Relaxed point defects in Zr5Al3N (P63/mcm)

Each is one defect in a periodic cell, named by the atoms that it adds and removes. Nearby atoms may have rearranged, and its site needn't be the most stable one. Unless it was free, the lattice is the bulk crystal's, which may come from another functional.

One interstitial Cl atom (Al6ClN2Zr10), relaxed in r2SCAN with the lattice free:
19
Lattice="0.0608 0.0003 -6.0733 -4.1054 -6.996 0.0468 -4.1054 6.996 0.0475" pbc="T T T"
Cl -0.287 -0.005 -6.036
Al -2.594 -4.077 -4.747
Al -2.595 4.068 -4.747
Zr -6.418 -0.005 -4.41
Zr -1.083 -1.68 -4.275
Zr -1.083 1.67 -4.275
Al -3.411 -0.005 -4.217
Zr -4.234 -2.541 -3.023
N -0.103 -0.005 -3.002
Zr -4.234 2.531 -3.023
Al -4.92 -0.005 -2.062
Zr -2.108 -0.005 -1.702
Zr -3.175 -5.416 -1.604
Zr -3.175 5.406 -1.603
Al -1.809 -2.868 -1.282
Al -1.809 2.858 -1.281
N -5.803 -0.005 -0.398
Zr -4.37 -1.884 -0.021
Zr -4.37 1.874 -0.02
